Relaxed surfaces of HfTa3Si2 (Cmmm)

Miller indices refer to the conventional cell with roughly a = 5.1 Å, b = 8.8 Å, c = 8.9 Å. A slab's termination, or an adsorbate's site, needn't be the most stable one. Unless it was free, the lattice is the bulk crystal's, which may come from another functional.

A (001) slab (4 Hf, 8 Si and 12 Ta atoms), relaxed in r2SCAN with the first 12 atoms held:
24
Lattice="5.0622 0 0 -2.5059 4.3985 0 0 0 31.328" pbc="T T F"
Ta 2.512 1.482 11.95
Ta 0.044 2.916 11.95
Ta 0 0 13.345
Si 2.531 0 14.132
Si -1.253 2.199 14.132
Ta 1.278 2.199 14.928
Hf 3.838 0.711 16.4
Hf -1.282 3.687 16.4
Ta 1.278 2.199 17.873
Si 2.531 0 18.668
Si -1.253 2.199 18.668
Ta 0 0 19.455
Hf 3.831 0.716 7.608
Hf -1.274 3.683 7.608
Ta 1.278 2.199 8.864
Si 2.531 0 9.781
Si -1.253 2.199 9.781
Ta 0 0 10.541
Ta 2.517 1.479 20.892
Ta 0.039 2.919 20.892
Ta 0 0 22.186
Si 2.531 0 23.194
Si -1.253 2.199 23.194
Ta 1.278 2.199 23.415

A (110) slab (6 Hf, 12 Si and 18 Ta atoms), relaxed in r2SCAN with the first 12 atoms held:
36
Lattice="5.0622 0 0 0 8.9003 0 0 0 27.4246" pbc="T T F"
Hf 3.78 0 11.898
Si 0.025 2.268 12.61
Ta 2.556 3.055 12.61
Ta 2.556 5.845 12.61
Si 0.025 6.632 12.61
Hf 1.332 0 13.321
Ta 0.006 4.45 14.092
Ta 3.834 1.472 14.809
Si 1.303 2.268 14.809
Si 1.303 6.632 14.809
Ta 3.834 7.428 14.809
Ta 2.6 4.45 15.526
Hf 1.282 0 7.68
Si 2.609 2.304 8.03
Si 2.609 6.597 8.03
Ta 0.143 3.056 8.408
Ta 0.143 5.844 8.408
Hf 3.839 0 8.915
Ta 2.533 4.45 9.557
Ta 1.285 1.489 10.391
Si 3.791 2.272 10.422
Si 3.791 6.628 10.422
Ta 1.285 7.411 10.391
Ta 0.094 4.45 11.126
Hf 1.208 0 16.325
Si 2.59 2.25 17.004
Ta 0.032 3.011 17.038
Ta 0.032 5.889 17.038
Si 2.59 6.65 17.004
Hf 3.821 0 17.988
Ta 2.585 4.45 18.467
Ta 1.199 1.486 19.035
Ta 1.199 7.415 19.035
Si 3.773 2.257 19.438
Si 3.773 6.643 19.438
Ta 0.077 4.45 19.473

A (111) slab (6 Hf, 12 Si and 18 Ta atoms), relaxed in r2SCAN:
36
Lattice="5.0622 0 0 2.5059 9.9278 0 0 0 25.5543" pbc="T T F"
Hf 1.466 1.66 7.53
Si 5.031 3.94 7.711
Si 3.734 8.9 7.658
Ta 4.938 6.497 7.768
Ta 2.523 4.704 8.342
Ta 6.27 9.611 8.34
Ta 2.522 7.195 9.394
Ta 3.797 2.265 9.458
Si 1.257 3.004 9.824
Si 5.032 7.897 9.855
Hf 1.227 0.316 10.143
Ta 5.019 5.246 10.16
Ta 2.567 4.654 11.445
Hf 6.355 9.625 11.437
Si 2.534 2.044 11.79
Si 6.316 6.915 11.757
Ta 5.069 2.74 12.145
Ta 3.778 7.634 12.155
Ta 1.285 0.345 13.399
Ta 5.055 5.239 13.409
Si 3.809 1.064 13.797
Si 2.528 5.935 13.764
Ta 2.495 3.325 14.11
Hf 6.276 8.282 14.117
Ta 5.106 2.734 15.394
Hf 3.835 7.663 15.411
Si 0.03 0.083 15.699
Si 3.806 4.975 15.73
Ta 6.327 5.714 16.097
Ta 2.54 0.785 16.16
Ta 2.539 3.275 17.212
Ta 6.36 8.296 17.215
Ta 5.186 1.482 17.787
Si 5.093 4.039 17.843
Si 3.834 9.007 17.896
Hf 3.596 6.319 18.025

A (131) slab (10 Hf, 20 Si and 30 Ta atoms), relaxed in r2SCAN:
60
Lattice="8.7971 0 0 4.384 9.2532 0 0 0 25.979" pbc="T T F"
Si 10.915 8.094 7.396
Si 4.284 3.627 7.475
Hf 8.176 1.098 7.993
Ta 8.822 4.423 8.004
Ta 6.604 8.963 7.971
Hf 5.031 0.964 8.053
Ta 2.815 5.616 8.247
Ta 5.852 5.662 8.281
Si 6.554 3.185 8.507
Si 4.318 7.768 8.473
Ta 2.217 2.493 8.582
Ta 8.8 7.095 8.553
Si 8.777 2.812 9.97
Si 6.588 7.394 9.998
Ta 10.994 8.205 10.139
Ta 4.448 3.615 10.169
Hf 0.69 0.282 10.543
Hf 3.693 0.354 10.514
Ta 10.284 4.956 10.533
Ta 7.281 4.87 10.552
Ta 6.574 1.747 10.91
Ta 4.362 6.334 10.874
Si 2.19 2.518 11.191
Si 8.777 7.05 11.176
Si 4.408 2.177 12.419
Si 11.003 6.729 12.38
Ta 8.772 2.947 12.603
Ta 6.582 7.507 12.617
Ta 5.878 4.294 12.941
Hf 12.476 8.936 12.931
Ta 2.919 4.267 13.038
Hf 9.502 8.878 13.048
Ta 2.215 1.054 13.362
Ta 8.822 5.614 13.376
Si 6.591 1.831 13.599
Si 4.389 6.384 13.56
Si 8.817 1.511 14.803
Si 6.607 6.043 14.788
Ta 4.435 2.227 15.105
Ta 11.02 6.814 15.069
Ta 7.311 3.605 15.446
Ta 10.314 3.691 15.427
Hf 8.107 8.278 15.436
Hf 5.104 8.207 15.465
Ta 6.6 0.356 15.84
Ta 4.349 4.946 15.81
Si 2.209 1.167 15.981
Si 8.817 5.749 16.009
Ta 8.794 1.465 17.426
Ta 6.58 6.068 17.397
Si 4.479 0.793 17.506
Si 11.041 5.376 17.472
Ta 2.945 2.899 17.698
Ta 5.982 2.945 17.732
Hf 3.766 7.597 17.926
Ta 8.772 4.138 17.975
Hf 9.418 7.463 17.986
Ta 6.577 8.851 18.008
Si 4.513 4.934 18.504
Si 6.679 0.467 18.583

A (112) slab (8 Hf, 16 Si and 24 Ta atoms), relaxed in r2SCAN:
48
Lattice="5.0622 0 0 -0.0504 12.514 0 0 0 27.4525" pbc="T T F"
Si 4.957 10.838 7.432
Ta 0.008 0.765 8.186
Ta 2.524 11.401 8.22
Hf 1.211 6.669 8.574
Ta 3.749 8.81 8.689
Si 3.757 3.03 8.819
Si 1.205 9.299 8.89
Hf 3.777 5.664 9.528
Ta 1.203 3.648 9.654
Ta 2.519 0.932 9.952
Ta 4.986 11.324 10.103
Si 5.042 1.476 10.602
Si 2.465 7.788 10.652
Ta 2.486 10.37 11.091
Ta 5.023 8.395 11.163
Hf 3.736 3.602 11.621
Ta 1.23 5.664 11.587
Si 1.211 12.447 12.12
Si 3.767 6.263 12.177
Ta 3.788 0.504 12.712
Hf 1.3 2.596 12.668
Ta 2.457 8.304 13.233
Ta 5.002 10.344 13.169
Si -0.018 4.705 13.75
Si 2.474 10.901 13.703
Ta -0.002 7.302 14.22
Ta 2.516 5.262 14.283
Ta 3.781 2.588 14.74
Hf 1.206 0.496 14.785
Si 1.245 3.159 15.332
Si 3.751 9.343 15.276
Hf 3.782 12.004 15.831
Ta 1.225 9.942 15.866
Ta 2.495 7.211 16.29
Ta 5.031 5.236 16.361
Si -0.01 7.818 16.801
Si 2.526 1.616 16.85
Ta 2.532 4.282 17.349
Ta 5.049 2.16 17.501
Ta 1.252 11.958 17.798
Hf 3.74 9.942 17.925
Si 3.811 0.062 18.634
Si 1.25 6.307 18.563
Ta 3.769 6.796 18.763
Hf 1.244 8.937 18.878
Ta 4.994 4.205 19.233
Ta 2.498 2.327 19.266
Si 2.561 4.768 20.021

A (113) slab (10 Hf, 20 Si and 30 Ta atoms), relaxed in r2SCAN:
60
Lattice="5.0622 0 0 2.4555 15.9164 0 0 0 26.1396" pbc="T T F"
Si 1.183 0.576 7.421
Si 2.462 8.601 7.516
Hf 3.776 4.263 7.784
Ta 4.925 12.121 7.983
Ta 2.471 14.127 8.211
Ta 3.817 1.047 8.317
Ta 1.24 6.334 8.332
Ta 5.064 9.046 8.32
Si 4.979 14.672 8.42
Hf 1.274 3.042 8.524
Si 3.757 6.795 8.595
Ta 2.472 10.962 8.601
Si 5.036 4.912 10.04
Si 6.269 12.818 10.013
Hf 1.232 0.567 10.188
Ta 2.464 8.508 10.223
Ta 5.03 10.547 10.547
Ta 3.794 2.645 10.562
Ta 3.751 13.331 10.604
Ta 2.534 5.417 10.652
Hf 6.277 15.317 10.942
Ta 5.039 7.353 10.98
Si 1.268 3.113 11.247
Si 2.494 11.004 11.206
Si 3.768 9.159 12.445
Si 2.543 1.262 12.483
Ta 5.005 4.909 12.678
Hf 6.227 12.856 12.691
Ta 2.492 6.904 13.006
Ta 3.722 14.925 13.049
Ta 5.077 1.72 13.133
Ta 6.302 9.615 13.091
Hf 3.797 11.684 13.449
Ta 2.563 3.714 13.462
Si 5.026 7.361 13.657
Si 6.256 15.381 13.694
Si 1.238 5.51 14.892
Si 2.468 13.536 14.933
Ta 2.529 1.27 15.159
Hf 3.747 9.222 15.198
Ta 5.035 3.206 15.487
Ta 6.272 11.209 15.535
Ta 3.774 5.979 15.578
Ta 4.994 13.993 15.593
Ta 0.042 0.116 15.917
Hf 1.274 8.056 15.951
Si 2.532 3.711 16.1
Si 3.755 11.722 16.127
Si 3.811 1.829 17.544
Ta 2.489 13.578 17.539
Hf 1.232 5.581 17.616
Si 5.045 9.868 17.719
Ta 1.266 2.289 17.807
Ta 3.751 7.576 17.823
Ta 4.96 15.493 17.82
Ta 2.491 10.413 17.929
Ta 5.099 12.419 18.156
Hf 3.792 4.36 18.356
Si 0.044 0.022 18.623
Si 1.323 8.048 18.719

A (010) slab (6 Hf, 12 Si and 18 Ta atoms), relaxed in r2SCAN with the first 12 atoms held:
36
Lattice="5.0873 0 0 0 8.9003 0 0 0 26.7146" pbc="T T F"
Ta 0 1.472 11.877
Ta 2.544 3.055 11.877
Ta 2.544 5.845 11.877
Ta 0 7.428 11.877
Hf 2.544 0 13.292
Ta 0 4.45 13.304
Si 1.272 2.268 14.065
Si 3.816 2.268 14.065
Si 1.272 6.632 14.065
Si 3.816 6.632 14.065
Hf 0 0 14.838
Ta 2.544 4.45 14.826
Ta 2.544 1.503 7.645
Ta 2.544 7.398 7.645
Ta 0 3.1 7.661
Ta 0 5.8 7.661
Hf 0 0 8.646
Ta 2.544 4.45 8.778
Si 1.265 2.263 9.712
Si 3.822 2.263 9.712
Si 1.265 6.637 9.712
Si 3.822 6.637 9.712
Hf 2.544 0 10.403
Ta 0 4.45 10.453
Ta 2.544 1.445 16.27
Ta 0 3.022 16.29
Ta 0 5.879 16.29
Ta 2.544 7.455 16.27
Ta 2.544 4.45 17.606
Hf 0 0 17.667
Si 1.31 2.249 18.529
Si 3.777 2.249 18.529
Si 1.31 6.651 18.529
Si 3.777 6.651 18.529
Ta 0 4.45 18.77
Hf 2.544 0 19.238

A (130) slab (10 Hf, 20 Si and 30 Ta atoms), relaxed in r2SCAN with the first 24 atoms held:
60
Lattice="8.7971 0 0 0 8.9003 0 0 0 26.4548" pbc="T T F"
Hf 8.093 0 11.286
Ta 2.207 1.472 11.324
Si 6.605 2.268 11.324
Si 6.605 6.632 11.324
Ta 2.207 7.428 11.324
Hf 5.117 0 11.362
Si 0.014 2.268 12.59
Ta 4.413 3.055 12.59
Ta 1.496 4.45 12.562
Ta 7.33 4.45 12.617
Ta 4.413 5.845 12.59
Si 0.014 6.632 12.59
Hf 3.709 0 13.818
Hf 0.733 0 13.893
Ta 6.62 1.472 13.855
Si 2.221 2.268 13.855
Si 2.221 6.632 13.855
Ta 6.62 7.428 13.855
Si 4.428 2.268 15.121
Ta 0.029 3.055 15.121
Ta 2.946 4.45 15.148
Ta 5.909 4.45 15.093
Ta 0.029 5.845 15.121
Si 4.428 6.632 15.121
Si 8.668 2.344 7.442
Si 8.668 6.557 7.442
Ta 4.486 3.197 7.712
Ta 1.442 4.45 7.678
Ta 7.217 4.45 7.677
Ta 4.486 5.703 7.712
Hf 3.852 0 8.631
Hf 0.574 0 8.687
Si 2.199 2.193 8.656
Si 2.199 6.707 8.656
Ta 6.61 1.55 8.828
Ta 6.61 7.35 8.828
Si 4.369 2.252 10.079
Ta 0.049 3.05 10.051
Ta 2.88 4.45 10.091
Ta 5.903 4.45 10.072
Ta 0.049 5.851 10.051
Si 4.369 6.649 10.079
Hf 5.142 0 16.416
Hf 8.168 0 16.364
Ta 2.201 1.433 16.404
Si 6.658 2.254 16.352
Si 6.658 6.646 16.352
Ta 2.201 7.468 16.404
Ta 4.437 2.976 17.617
Ta 1.691 4.45 17.623
Ta 7.263 4.45 17.568
Ta 4.437 5.924 17.617
Si 0.067 2.352 17.802
Si 0.067 6.548 17.802
Ta 6.558 1.306 18.72
Ta 6.558 7.595 18.72
Hf 0.683 0 18.976
Hf 3.782 0 18.962
Si 2.338 2.256 18.995
Si 2.338 6.645 18.995

A (201) slab (10 Hf, 20 Si and 30 Ta atoms), relaxed in r2SCAN with the first 21 atoms held:
60
Lattice="8.7535 0 0 4.3767 9.2566 0 0 0 26.9889" pbc="T T F"
Hf 7.338 8.558 11.552
Hf 10.169 8.558 11.552
Ta 8.753 0.717 11.957
Si 6.565 6.027 12.152
Si 10.942 6.027 12.152
Ta 4.377 2.238 12.391
Ta 7.326 3.58 12.775
Ta 10.181 3.58 12.775
Ta 4.377 4.921 13.158
Si 2.188 1.132 13.398
Si 6.565 1.132 13.398
Ta 8.753 6.443 13.593
Hf 5.792 7.859 13.998
Hf 11.715 7.859 13.998
Ta 4.377 0.018 14.402
Si 6.565 5.328 14.597
Si 10.942 5.328 14.597
Ta 8.753 1.539 14.837
Ta 2.949 2.881 15.221
Ta 5.804 2.881 15.221
Ta 8.753 4.222 15.604
Ta 4.377 3.844 7.903
Ta 7.307 4.966 8.107
Ta 10.2 4.966 8.107
Si 2.209 2.504 8.361
Si 6.544 2.504 8.361
Ta 4.377 6.359 8.391
Ta 8.753 7.782 8.909
Hf 5.836 9.225 9.06
Hf 11.671 9.225 9.06
Ta 4.377 1.391 9.511
Si 6.55 6.751 9.734
Si 10.957 6.751 9.734
Ta 8.753 2.896 9.762
Ta 2.933 4.267 10.355
Ta 5.821 4.267 10.355
Ta 8.753 5.593 10.754
Si 2.167 1.824 10.911
Si 6.587 1.824 10.911
Ta 4.377 7.151 11.182
Si 2.177 0.426 15.851
Si 6.577 0.426 15.851
Ta 4.377 5.794 16.064
Hf 7.334 7.177 16.452
Hf 10.173 7.177 16.452
Si 6.557 4.654 17.029
Si 10.95 4.654 17.029
Ta 4.377 8.613 16.977
Ta 4.377 0.833 17.254
Ta 1.424 2.203 17.603
Ta 7.33 2.203 17.603
Ta 4.377 3.575 18.02
Ta 8.753 5 18.416
Si 6.569 9.048 18.432
Si 10.938 9.048 18.432
Hf 5.854 6.488 18.873
Hf 11.653 6.488 18.873
Ta 8.753 7.749 18.913
Si 2.187 3.956 19.366
Si 6.567 3.956 19.366

A (100) slab (10 Hf, 20 Si and 30 Ta atoms), relaxed in r2SCAN:
60
Lattice="8.7535 0 0 0 8.9003 0 0 0 27.7184" pbc="T T F"
Si 6.537 2.328 7.647
Si 6.537 6.572 7.647
Hf 1.56 0 8.666
Hf 7.321 0 8.72
Ta 4.39 1.427 8.896
Ta 8.752 3.084 8.885
Ta 2.87 4.45 8.91
Ta 5.705 4.45 8.897
Ta 8.752 5.816 8.885
Ta 4.39 7.473 8.896
Si 2.181 2.24 9.999
Si 2.181 6.661 9.999
Si 6.575 2.242 10.057
Si 6.575 6.659 10.057
Hf 2.944 0 11.304
Hf 5.799 0 11.317
Ta 0.003 1.47 11.305
Ta 4.374 3.03 11.316
Ta 1.463 4.45 11.336
Ta 7.328 4.45 11.295
Ta 4.374 5.87 11.316
Ta 0.003 7.43 11.305
Si 2.189 2.26 12.586
Si 6.573 2.273 12.59
Si 2.189 6.64 12.586
Si 6.573 6.627 12.59
Hf 1.408 0 13.859
Hf 7.359 0 13.859
Ta 4.383 1.471 13.859
Ta 0.01 3.053 13.859
Ta 2.977 4.45 13.859
Ta 5.801 4.45 13.859
Ta 0.01 5.847 13.859
Ta 4.383 7.43 13.859
Si 2.189 2.26 15.132
Si 6.573 2.273 15.128
Si 2.189 6.64 15.132
Si 6.573 6.627 15.128
Hf 2.944 0 16.414
Hf 5.799 0 16.402
Ta 0.003 1.47 16.413
Ta 4.374 3.03 16.403
Ta 1.463 4.45 16.382
Ta 7.328 4.45 16.423
Ta 4.374 5.87 16.403
Ta 0.003 7.43 16.413
Si 2.181 2.24 17.72
Si 6.575 2.242 17.661
Si 2.181 6.661 17.72
Si 6.575 6.659 17.661
Ta 4.39 1.427 18.823
Ta 8.752 3.084 18.834
Ta 2.87 4.45 18.808
Ta 5.705 4.45 18.822
Ta 8.752 5.816 18.834
Ta 4.39 7.473 18.823
Hf 7.321 0 18.998
Hf 1.56 0 19.052
Si 6.537 2.328 20.071
Si 6.537 6.572 20.071

A (130) slab (20 Hf, 40 Si and 60 Ta atoms), relaxed in r2SCAN:
120
Lattice="8.7971 0 0 0 17.8005 0 0 0 27.7102" pbc="T T F"
Si 8.668 11.234 7.489
Si 8.668 15.467 7.489
Ta 1.444 13.35 7.693
Ta 7.221 13.35 7.736
Ta 4.463 12.108 7.758
Ta 4.463 14.593 7.758
Hf 0.628 0.054 8.724
Si 2.138 2.256 8.669
Si 2.138 6.644 8.669
Hf 0.628 8.847 8.724
Hf 3.786 8.948 8.67
Si 2.161 11.105 8.682
Si 2.161 15.596 8.682
Hf 3.786 17.753 8.67
Ta 6.612 10.451 8.882
Ta 6.612 16.25 8.882
Ta 6.666 1.314 8.985
Ta 6.666 7.586 8.985
Si 4.375 2.34 9.82
Si 4.375 6.56 9.82
Ta 0.022 2.957 10.046
Ta 2.788 4.45 10.029
Ta 0.022 5.943 10.046
Ta 5.961 4.45 10.116
Si 4.365 11.161 10.129
Ta 0.035 11.955 10.104
Ta 2.867 13.35 10.133
Ta 5.9 13.35 10.128
Ta 0.035 14.746 10.104
Si 4.365 15.54 10.129
Hf 5.103 0.069 11.324
Ta 2.239 1.433 11.266
Si 6.615 2.27 11.337
Si 6.615 6.63 11.337
Ta 2.239 7.468 11.266
Hf 5.103 8.832 11.324
Hf 8.105 8.91 11.278
Ta 2.183 10.367 11.328
Ta 2.183 16.334 11.328
Hf 8.105 17.791 11.278
Si 6.593 11.165 11.394
Si 6.593 15.536 11.394
Ta 4.399 3.052 12.504
Ta 1.527 4.45 12.466
Ta 4.399 5.848 12.504
Si 0.038 2.252 12.563
Ta 7.356 4.45 12.601
Si 0.038 6.648 12.563
Si 0.015 11.17 12.649
Ta 1.5 13.35 12.61
Si 0.015 15.53 12.649
Ta 4.393 11.969 12.65
Ta 7.342 13.35 12.697
Ta 4.393 14.732 12.65
Ta 6.627 1.458 13.826
Si 2.237 2.263 13.81
Si 2.237 6.637 13.81
Ta 6.627 7.442 13.826
Hf 3.709 8.913 13.788
Hf 3.709 17.788 13.788
Hf 0.733 0.012 13.923
Hf 0.733 8.888 13.923
Ta 6.612 10.359 13.884
Si 2.205 11.163 13.9
Si 2.205 15.538 13.9
Ta 6.612 16.342 13.884
Ta 5.897 4.45 15.014
Si 4.427 2.27 15.061
Ta 0.049 3.069 15.06
Ta 2.942 4.45 15.101
Ta 0.049 5.831 15.06
Si 4.427 6.63 15.061
Si 4.404 11.152 15.148
Ta 5.883 13.35 15.109
Si 4.404 15.549 15.148
Ta 0.043 11.952 15.206
Ta 2.915 13.35 15.244
Ta 0.043 14.748 15.206
Si 6.646 2.264 16.317
Si 6.646 6.636 16.317
Hf 5.134 0.01 16.433
Ta 2.259 1.466 16.382
Ta 2.259 7.434 16.382
Hf 5.134 8.891 16.433
Hf 8.136 8.969 16.386
Ta 2.203 10.333 16.444
Si 6.624 11.17 16.373
Si 6.624 15.53 16.373
Ta 2.203 16.368 16.444
Hf 8.136 17.732 16.386
Si 0.077 2.261 17.581
Ta 4.407 3.055 17.606
Ta 1.575 4.45 17.577
Ta 7.339 4.45 17.582
Ta 4.407 5.846 17.606
Si 0.077 6.639 17.581
Ta 7.278 13.35 17.594
Ta 4.42 11.857 17.664
Ta 1.654 13.35 17.681
Ta 4.42 14.844 17.664
Si 0.067 11.24 17.891
Si 0.067 15.46 17.891
Ta 6.573 10.215 18.725
Ta 6.573 16.486 18.725
Ta 6.627 1.55 18.828
Ta 6.627 7.35 18.828
Hf 0.656 0.048 19.04
Si 2.282 2.205 19.028
Si 2.282 6.696 19.028
Hf 0.656 8.853 19.04
Hf 3.814 8.954 18.986
Si 2.304 11.156 19.041
Si 2.304 15.545 19.041
Hf 3.814 17.747 18.986
Ta 8.777 3.208 19.952
Ta 2.998 4.45 20.017
Ta 6.018 4.45 19.975
Ta 8.777 5.692 19.952
Si 4.571 2.333 20.221
Si 4.571 6.567 20.221
